Relaxed structures from a DFT study of self-trapped holes (a peroxide at charge +2) in amorphous In-Zn oxide (In:Zn = 5:1)

They can include metastable forms and reference structures, such as a clean host or a free molecule. Learned potentials proposed many of the starting structures, and made any amorphous part.

A periodic cell (In60O102Zn12, charge +2), relaxed in r2SCAN:
174
Lattice="13.3101 0 0 0 13.3101 0 0 0 13.3101" pbc="T T T"
O 12.564 5.481 0.032
O 12.06 12.697 0.23
In 5.79 2.373 0.263
In 2.581 8.719 0.286
O 6.65 0.423 0.423
In 12.77 10.577 0.417
In 9.925 2.43 0.53
O 2.912 12.631 0.544
In 8.011 5.117 0.773
Zn 11.172 6.685 0.814
O 8.017 8.773 0.844
O 0.477 1.92 0.878
In 5.792 8.513 0.905
O 9.583 12.059 1.009
In 0.04 3.909 1.102
In 3.539 5.533 1.134
O 7.565 3.132 1.344
O 4.05 1.884 1.408
O 1.167 10.004 1.436
In 2.076 0.894 1.608
O 4.033 9.474 1.654
In 9.49 10.127 1.717
O 9.53 6.038 1.875
O 6.678 6.226 1.921
In 7.899 13.039 1.881
O 11.291 3.422 1.974
O 2.5 7.26 1.995
In 2.987 11.234 2.096
O 9.724 1.123 2.24
In 11.249 12.811 2.162
O 11.837 10.794 2.403
O 4.926 1.728 2.609
O 12.041 6.766 2.627
O 7.713 11.139 2.666
O 0.965 4.712 2.809
In 8.115 7.596 2.768
O 1.306 12.476 2.763
O 4.214 4.909 2.954
O 6.097 8.568 3.047
In 0.805 6.803 3.105
O 9.75 8.764 3.203
In 10.79 5.023 3.299
In 7.652 2.715 3.377
O 2.083 1.947 3.505
In 0.334 10.443 3.486
O 4.528 11.787 3.45
O 7.247 0.727 3.713
In 3.789 8.318 3.663
O 12.166 0.431 3.786
In 10.937 2.126 3.829
In 6.04 5.631 3.82
In 3.911 3.124 3.861
O 2.37 9.991 3.919
In 6.279 10.497 3.993
O 9.335 3.554 4.206
In 5.154 0.227 4.272
In 11.279 8.008 4.354
O 13.289 8.518 4.374
In 0.858 0.119 4.54
In 0.835 3.439 4.465
O 6.194 3.668 4.511
O 12.13 3.765 4.62
O 7.705 6.717 4.667
O 2.197 6.894 4.745
O 4.868 6.863 5.012
O 9.679 11.75 4.984
O 10.768 6.058 5.117
O 4.719 9.58 5.292
O 13.164 11.603 5.294
O 10.078 1.103 5.487
O 4.583 1.808 5.504
O 2.66 3.813 5.534
In 3.33 11.115 5.463
O 6.319 12.254 5.458
O 2.724 13.089 5.45
In 8.241 13.241 5.576
Zn 6.314 7.969 5.773
O 7.256 9.689 5.84
In 11.353 12.654 5.821
O 0.582 1.783 5.913
O 10.104 8.464 6.048
In 3.508 5.667 6.122
Zn 9.326 2.919 6.219
In 1.445 8.144 6.188
In 9.021 6.525 6.337
In 2.648 1.692 6.432
Zn 11.844 4.893 6.36
In 9.199 10.308 6.406
O 7.748 1.752 6.638
In 6.021 2.905 6.628
O 1.918 10.121 6.753
Zn 13.231 10.465 7.021
O 8.26 4.611 7.118
O 10.958 3.321 7.237
O 5.111 4.675 7.171
In 6.224 10.972 7.202
O 13.005 8.29 7.288
Zn 12.439 1.93 7.426
O 7.225 7.274 7.445
O 11.307 10.74 7.45
O 2.764 7.005 7.478
O 8.159 11.968 7.458
O 13.286 5.084 7.62
O 4.313 11.75 7.556
O 11.937 0.091 7.665
O 10.592 6.436 7.968
In 10.974 8.603 8.03
O 3.174 1.332 8.302
In 6.573 5.52 8.459
O 9.066 9.452 8.467
Zn 7.796 1.314 8.598
O 5.861 1.695 8.574
In 2.561 10.891 8.606
In 9.8 4.543 8.662
In 13.159 6.763 8.804
O 0.292 2.185 8.994
O 0.446 10.845 9.029
In 4.63 13.304 9.011
Zn 13.014 3.929 9.232
In 7.349 8.387 9.243
In 11.973 12.033 9.243
O 6.572 10.336 9.257
In 3.458 7.408 9.398
O 3.794 9.468 9.419
In 8.575 11.336 9.539
O 8.7 2.813 9.567
O 8.381 5.642 9.845
O 5.609 7.15 9.779
O 8.575 0.132 9.884
In 1.9 1.337 9.917
O 1.413 7.684 9.858
O 12.02 8.398 9.938
O 11.144 3.698 10.042
O 2.821 12.479 9.965
Zn 5.103 2.685 10.101
O 5.851 4.45 10.136
O 13.105 5.42 10.531
O 10.58 10.962 10.474
In 10.23 1.764 10.594
In 0.576 9.347 10.713
O 5.574 12.524 10.71
O 11.596 0.188 10.804
O 3.398 2.443 10.871
O 3.172 5.848 10.939
In 4.931 10.465 10.909
O 8.539 8.56 11.02
In 7.698 3.92 11.079
In 10.605 8.879 11.37
Zn 8.666 6.685 11.5
O 6.516 2.197 11.599
In 5.192 5.987 11.64
In 7.267 0.14 11.706
O 1.318 0.607 11.734
In 11.343 4.803 11.798
In 1.192 6.21 11.839
O 8.27 11.509 11.772
O 0.248 11.02 11.853
Zn 3.101 3.863 11.987
O 3.069 10.161 12.027
In 2.163 12.034 11.997
O 10.48 6.83 12.233
In 10.277 12.231 12.246
O 7.168 5.777 12.319
O 5.94 9.398 12.326
O 9.333 0.951 12.397
Zn 7.792 9.771 12.43
In 12.825 1.023 12.475
O 11.586 2.665 12.477
O 0.865 8.117 12.545
O 9.288 4.091 12.601
O 4.754 4.244 13.104
O 10.864 9.821 13.199
O 1.914 4.729 13.257
O 4.362 7.159 13.292

A periodic cell (In60O102Zn12, charge +2), relaxed in HSE06:
174
Lattice="13.3101 0 0 0 13.3101 0 0 0 13.3101" pbc="T T T"
O 4.405 7.167 0.003
O 12.539 5.445 0.055
O 12.053 12.7 0.206
In 5.813 2.368 0.267
In 2.572 8.749 0.3
O 6.686 0.426 0.419
In 12.755 10.574 0.412
In 9.95 2.424 0.525
O 2.841 12.639 0.543
O 0.535 1.963 0.809
In 8.022 5.102 0.779
Zn 11.167 6.673 0.821
O 8 8.78 0.844
In 5.778 8.579 0.903
O 9.599 12.028 0.996
In 0.063 3.925 1.127
In 3.568 5.568 1.142
O 4.111 1.764 1.408
O 7.55 3.134 1.36
O 1.149 10.015 1.432
In 2.065 0.904 1.629
O 4.015 9.501 1.663
In 9.477 10.109 1.704
O 9.539 6.015 1.878
In 7.934 13.035 1.864
O 11.306 3.399 1.979
O 6.715 6.179 1.963
O 2.507 7.277 2.02
In 2.966 11.258 2.098
In 11.262 12.804 2.14
O 9.754 1.102 2.207
O 11.851 10.809 2.394
O 4.911 1.754 2.622
O 12.053 6.741 2.644
O 7.706 11.153 2.665
O 0.953 4.721 2.838
In 8.102 7.584 2.763
O 1.306 12.503 2.78
O 4.217 4.901 2.948
O 6.101 8.579 3.024
In 0.811 6.809 3.128
O 9.751 8.737 3.171
In 10.806 5.007 3.297
In 7.643 2.731 3.381
O 2.085 1.975 3.493
In 0.321 10.429 3.484
O 4.508 11.825 3.456
O 7.292 0.736 3.695
In 3.771 8.338 3.663
O 12.156 0.429 3.766
In 10.932 2.111 3.825
In 6.035 5.623 3.836
In 3.896 3.133 3.869
O 2.352 10.018 3.905
In 6.269 10.504 3.984
In 5.226 0.245 4.221
O 9.341 3.531 4.192
In 11.266 7.992 4.342
O 13.267 8.516 4.368
In 0.836 3.434 4.476
O 6.187 3.66 4.517
In 0.818 0.096 4.559
O 12.131 3.748 4.619
O 7.696 6.729 4.676
O 2.188 6.916 4.769
O 4.86 6.865 5.001
O 9.665 11.74 5.022
O 10.753 6.051 5.108
O 4.698 9.597 5.235
O 13.126 11.587 5.284
In 3.318 11.125 5.444
O 6.336 12.267 5.439
O 10.08 1.089 5.485
O 4.569 1.776 5.479
O 2.668 3.819 5.539
O 2.628 13.052 5.521
In 8.249 13.245 5.585
Zn 6.324 7.961 5.765
In 11.335 12.63 5.837
O 0.591 1.784 5.9
O 7.223 9.703 5.851
O 10.098 8.469 6.037
In 3.524 5.668 6.127
Zn 9.324 2.92 6.22
In 1.453 8.131 6.231
In 9.022 6.528 6.338
In 2.644 1.66 6.42
Zn 11.833 4.883 6.357
In 9.173 10.294 6.415
O 7.736 1.756 6.639
In 5.988 2.871 6.627
O 1.929 10.112 6.753
Zn 13.231 10.462 7.023
O 8.284 4.627 7.125
O 10.955 3.319 7.247
O 5.138 4.666 7.162
In 6.234 11.007 7.203
O 13.007 8.291 7.299
Zn 12.441 1.911 7.432
O 2.81 7.008 7.481
O 7.229 7.271 7.455
O 11.305 10.731 7.468
O 8.156 11.968 7.458
O 13.264 5.122 7.628
O 4.328 11.75 7.557
O 11.95 0.065 7.658
O 10.571 6.457 7.972
In 10.966 8.608 8.019
O 3.168 1.329 8.292
In 6.586 5.517 8.461
O 9.062 9.461 8.466
Zn 7.786 1.328 8.615
O 5.842 1.689 8.575
In 2.563 10.893 8.596
In 9.803 4.551 8.663
In 13.136 6.775 8.824
O 0.296 2.208 8.986
O 0.448 10.849 9.034
In 4.614 13.3 9.011
Zn 13.016 3.953 9.224
In 7.34 8.401 9.232
O 6.574 10.341 9.25
In 11.966 12.021 9.244
In 3.472 7.428 9.401
O 3.775 9.484 9.451
In 8.566 11.337 9.542
O 8.725 2.801 9.589
O 8.38 5.611 9.848
O 5.625 7.155 9.782
O 1.412 7.699 9.825
O 8.533 0.114 9.891
In 1.895 1.356 9.895
O 12.004 8.404 9.94
O 11.145 3.739 10.048
O 2.825 12.467 9.952
Zn 5.091 2.702 10.102
O 5.864 4.456 10.138
O 13.133 5.432 10.549
O 10.576 10.966 10.491
In 10.254 1.796 10.624
In 0.562 9.335 10.7
O 5.56 12.53 10.707
O 11.577 0.193 10.784
O 3.367 2.473 10.852
O 3.21 5.899 10.933
In 4.918 10.488 10.92
O 8.542 8.546 11.005
In 7.702 3.908 11.082
In 10.598 8.87 11.378
Zn 8.666 6.668 11.487
O 6.51 2.198 11.604
In 5.211 5.99 11.645
In 7.256 0.135 11.697
O 1.276 0.571 11.661
In 11.358 4.812 11.802
In 1.252 6.215 11.808
O 8.271 11.511 11.771
O 0.26 10.98 11.863
Zn 3.113 3.834 12.049
In 2.15 12.032 11.984
O 3.097 10.196 12.069
O 10.481 6.811 12.218
In 10.258 12.266 12.225
O 7.177 5.752 12.327
O 5.934 9.44 12.332
O 9.333 0.955 12.393
O 11.571 2.634 12.44
Zn 7.791 9.761 12.408
In 12.832 1.02 12.465
O 0.923 8.101 12.52
O 9.286 4.068 12.613
O 4.757 4.232 13.125
O 10.889 9.735 13.228
O 1.938 4.777 13.27

A periodic cell (In60O102Zn12, charge +1, net moment 1 μB), relaxed in r2SCAN:
174
Lattice="13.3101 0 0 0 13.3101 0 0 0 13.3101" pbc="T T T"
O 12.547 5.551 0.029
O 4.364 7.138 0.043
O 11.092 9.205 0.129
O 12.114 12.616 0.118
In 2.63 8.711 0.276
In 12.794 10.458 0.366
O 6.711 0.307 0.483
O 3.574 1.957 0.47
In 5.726 2.203 0.517
In 9.864 2.474 0.533
O 2.951 12.69 0.542
In 8.03 5.127 0.764
Zn 11.191 6.926 0.772
O 0.313 1.905 0.946
In 5.819 8.485 0.929
O 8.07 8.766 0.855
O 9.697 11.922 0.913
In 13.28 3.946 1.113
In 3.482 5.536 1.197
O 7.724 3.105 1.32
O 1.213 10.007 1.406
In 2.023 0.95 1.563
O 4.062 9.47 1.697
O 9.546 6.105 1.834
In 9.604 10.053 1.757
O 11.236 3.458 1.941
O 6.703 6.216 1.941
In 8.082 12.987 1.867
O 2.469 7.279 2.012
O 9.881 1.021 2.13
In 3.011 11.26 2.081
In 11.402 12.806 2.068
O 11.876 10.779 2.357
O 5.383 1.94 2.662
O 12.037 6.762 2.659
O 7.809 11.11 2.674
O 1.288 12.498 2.726
O 0.979 4.716 2.793
In 8.144 7.597 2.787
O 4.194 4.944 3.022
In 0.792 6.804 3.14
O 6.157 8.585 3.055
In 10.75 5.046 3.272
O 9.776 8.751 3.299
O 2.176 1.942 3.449
In 7.493 2.73 3.363
O 4.535 11.879 3.445
In 0.355 10.423 3.464
O 7.531 0.682 3.715
In 3.779 8.352 3.682
O 12.164 0.427 3.779
In 10.893 2.114 3.785
In 4.017 3.065 3.799
In 6.044 5.665 3.842
O 2.395 10.055 3.892
In 6.318 10.523 3.98
In 5.406 0.306 4.072
O 9.283 3.522 4.146
In 0.873 3.423 4.424
In 11.315 7.981 4.435
O 0 8.525 4.372
In 0.826 0.096 4.531
O 12.138 3.747 4.552
O 6.211 3.753 4.644
O 7.719 6.733 4.687
O 2.192 6.903 4.766
O 4.875 6.915 5.014
O 9.69 11.739 5.019
O 10.759 6.024 5.145
O 4.737 9.643 5.258
O 13.121 11.554 5.263
In 3.356 11.176 5.442
O 6.357 12.28 5.419
O 10.112 1.127 5.505
O 4.616 1.712 5.463
O 2.717 3.778 5.488
O 2.531 13.031 5.618
In 8.291 13.257 5.624
Zn 6.34 7.98 5.783
In 11.364 12.666 5.793
O 0.583 1.815 5.868
O 7.258 9.704 5.857
In 3.539 5.64 6.079
O 10.086 8.448 6.101
Zn 9.29 2.964 6.175
Zn 11.873 4.805 6.303
In 1.472 8.111 6.279
In 2.668 1.68 6.384
In 9.026 6.527 6.363
In 9.196 10.312 6.431
O 7.74 1.762 6.675
In 5.963 2.861 6.668
O 1.937 10.116 6.734
Zn 13.213 10.441 6.986
O 8.297 4.632 7.116
O 10.931 3.319 7.23
O 5.099 4.658 7.209
O 12.936 8.296 7.211
In 6.223 11.011 7.184
Zn 12.404 1.927 7.391
O 2.912 7.037 7.426
O 7.232 7.278 7.46
O 11.276 10.74 7.495
O 8.15 11.981 7.482
O 11.96 0.072 7.64
O 13.291 5.069 7.581
O 4.319 11.773 7.559
O 10.643 6.466 8.076
In 10.942 8.639 8.078
O 3.172 1.367 8.277
In 6.529 5.536 8.491
O 9.029 9.481 8.504
Zn 7.789 1.325 8.626
O 5.847 1.719 8.645
In 2.531 10.937 8.574
In 9.776 4.555 8.675
In 13.017 6.739 8.771
In 4.606 0.015 9.011
O 0.211 2.162 8.994
O 0.417 10.865 8.986
Zn 13.027 3.936 9.217
In 11.947 12.024 9.234
In 7.307 8.401 9.263
O 6.53 10.353 9.262
In 3.435 7.484 9.382
O 3.707 9.548 9.524
O 8.669 2.821 9.613
O 1.346 7.774 9.565
In 8.533 11.333 9.571
O 8.308 5.616 9.837
O 5.6 7.163 9.779
O 8.545 0.124 9.911
In 1.861 1.366 9.874
O 2.77 12.529 9.944
O 11.145 3.742 10.026
O 11.982 8.406 9.962
Zn 5 2.703 10.166
O 5.793 4.446 10.173
O 13.119 5.426 10.521
In 10.242 1.844 10.618
In 0.562 9.304 10.633
O 10.601 10.927 10.584
O 3.211 2.688 10.73
O 5.531 12.555 10.73
O 11.563 0.216 10.766
O 3.148 6.086 10.932
O 8.512 8.567 11.043
In 4.949 10.491 10.958
In 7.612 3.88 11.128
In 10.581 8.818 11.429
Zn 8.567 6.667 11.475
In 7.216 0.173 11.724
O 1.321 0.656 11.744
O 6.394 2.196 11.737
In 5.089 5.929 11.659
In 11.323 4.843 11.797
O 0.301 10.951 11.826
O 8.232 11.521 11.771
In 1.235 6.103 11.858
In 2.159 12.066 11.986
O 10.395 6.762 12.157
O 3.185 10.284 12.187
In 10.234 12.342 12.181
O 7.083 5.753 12.338
O 9.292 0.986 12.391
O 11.538 2.666 12.437
O 0.995 8.079 12.432
O 5.957 9.377 12.351
In 12.805 1.042 12.459
Zn 3.076 3.301 12.469
O 9.264 4.108 12.547
Zn 7.8 9.789 12.477
O 4.724 4.204 13.261
O 1.888 4.647 13.307

A periodic cell (In60O102Zn12, charge +1, net moment 1 μB), relaxed in HSE06:
174
Lattice="13.3101 0 0 0 13.3101 0 0 0 13.3101" pbc="T T T"
O 1.928 4.687 0.018
O 12.544 5.467 0.036
O 4.398 7.155 0.05
O 12.084 12.657 0.14
In 2.6 8.74 0.282
In 12.771 10.534 0.375
O 6.707 0.322 0.473
O 3.581 1.903 0.464
In 5.766 2.229 0.509
In 9.884 2.458 0.539
O 2.88 12.691 0.546
In 8.015 5.098 0.779
Zn 11.162 6.711 0.816
O 8.024 8.764 0.842
O 0.362 1.93 0.883
In 5.788 8.568 0.912
O 9.665 11.96 0.946
In 0 3.934 1.15
In 3.544 5.562 1.197
O 7.731 3.089 1.334
O 1.18 10.023 1.397
In 1.984 0.927 1.603
O 4.026 9.505 1.676
In 9.544 10.063 1.701
O 9.533 6.036 1.865
In 8.052 12.997 1.868
O 11.258 3.43 1.962
O 6.727 6.158 1.992
O 2.486 7.287 2.032
In 2.986 11.28 2.088
In 11.354 12.801 2.088
O 9.866 1.034 2.151
O 11.879 10.8 2.365
O 5.371 1.947 2.649
O 12.042 6.709 2.657
O 7.761 11.117 2.658
O 0.955 4.721 2.83
In 8.113 7.587 2.767
O 1.288 12.512 2.761
O 4.199 4.948 3.029
O 6.124 8.587 3.023
In 0.801 6.805 3.151
O 9.771 8.723 3.199
In 10.756 4.997 3.305
O 2.19 1.986 3.422
In 7.503 2.725 3.367
O 4.525 11.896 3.433
In 0.335 10.407 3.463
O 7.514 0.687 3.714
In 3.764 8.358 3.67
O 12.156 0.415 3.777
In 10.897 2.09 3.811
In 4.021 3.075 3.792
In 6.043 5.661 3.875
O 2.37 10.062 3.883
In 6.295 10.524 3.976
In 5.399 0.312 4.062
O 9.292 3.49 4.16
O 13.268 8.51 4.335
In 0.882 3.415 4.439
In 11.278 7.968 4.373
In 0.793 0.06 4.571
O 6.228 3.747 4.638
O 12.147 3.722 4.582
O 7.711 6.762 4.694
O 2.184 6.927 4.787
O 4.864 6.911 5.021
O 9.67 11.727 5.042
O 10.746 6.027 5.129
O 4.709 9.643 5.206
O 13.107 11.543 5.267
O 4.619 1.722 5.446
In 3.343 11.168 5.429
O 6.351 12.286 5.408
O 10.11 1.095 5.518
O 2.725 3.783 5.494
O 2.538 13.023 5.593
In 8.281 13.253 5.621
Zn 6.34 7.976 5.788
In 11.341 12.625 5.821
O 0.613 1.797 5.857
O 7.22 9.719 5.868
In 3.548 5.637 6.095
O 10.09 8.461 6.055
Zn 9.294 2.947 6.194
Zn 11.854 4.827 6.324
In 1.496 8.108 6.308
In 2.685 1.66 6.367
In 9.023 6.53 6.363
In 9.171 10.294 6.432
O 7.731 1.758 6.676
In 5.965 2.861 6.659
O 1.952 10.11 6.742
Zn 13.225 10.437 7.005
O 8.297 4.635 7.13
O 10.935 3.319 7.242
O 5.129 4.66 7.206
O 12.97 8.291 7.234
In 6.232 11.045 7.194
Zn 12.415 1.911 7.405
O 2.903 7.004 7.457
O 7.234 7.273 7.47
O 11.288 10.728 7.487
O 8.154 11.98 7.472
O 11.983 0.051 7.634
O 13.264 5.125 7.607
O 4.33 11.778 7.561
O 10.576 6.477 8.028
In 10.951 8.62 8.037
O 3.15 1.337 8.261
In 6.552 5.534 8.503
O 9.047 9.475 8.486
Zn 7.772 1.341 8.641
O 5.825 1.718 8.634
In 2.546 10.924 8.582
In 9.778 4.558 8.675
In 13.087 6.777 8.808
In 4.593 0.017 9.014
O 0.233 2.197 8.985
O 0.432 10.868 9.001
Zn 13.022 3.965 9.211
In 7.319 8.414 9.246
In 11.953 12.018 9.232
O 6.561 10.36 9.253
In 3.475 7.492 9.391
O 3.766 9.546 9.477
O 8.697 2.809 9.631
O 1.392 7.82 9.595
In 8.543 11.342 9.562
O 5.631 7.164 9.784
O 8.497 0.114 9.914
In 1.865 1.381 9.863
O 8.332 5.591 9.859
O 11.988 8.408 9.944
O 2.786 12.509 9.942
O 11.147 3.769 10.031
Zn 5.023 2.716 10.173
O 5.824 4.454 10.185
O 13.157 5.447 10.538
O 10.58 10.961 10.53
In 10.25 1.846 10.648
O 3.235 2.646 10.745
In 0.565 9.313 10.666
O 5.526 12.558 10.723
O 11.549 0.213 10.759
O 3.195 6.093 10.934
In 4.93 10.513 10.944
O 8.53 8.543 11.019
In 7.638 3.879 11.134
In 10.586 8.84 11.395
Zn 8.61 6.652 11.491
In 7.219 0.162 11.722
O 1.281 0.622 11.683
O 6.425 2.201 11.741
In 5.129 5.932 11.676
In 11.339 4.834 11.791
O 0.298 10.955 11.837
O 8.248 11.516 11.772
In 1.293 6.099 11.854
In 2.153 12.064 11.979
O 3.146 10.263 12.131
O 10.444 6.786 12.199
In 10.229 12.317 12.191
O 5.938 9.437 12.344
O 9.301 0.972 12.397
In 12.801 1.036 12.443
O 11.523 2.64 12.418
O 7.116 5.749 12.352
O 1.01 8.052 12.437
Zn 7.794 9.767 12.428
Zn 3.094 3.348 12.454
O 9.278 4.103 12.569
O 4.744 4.19 13.285
O 10.981 9.512 13.307
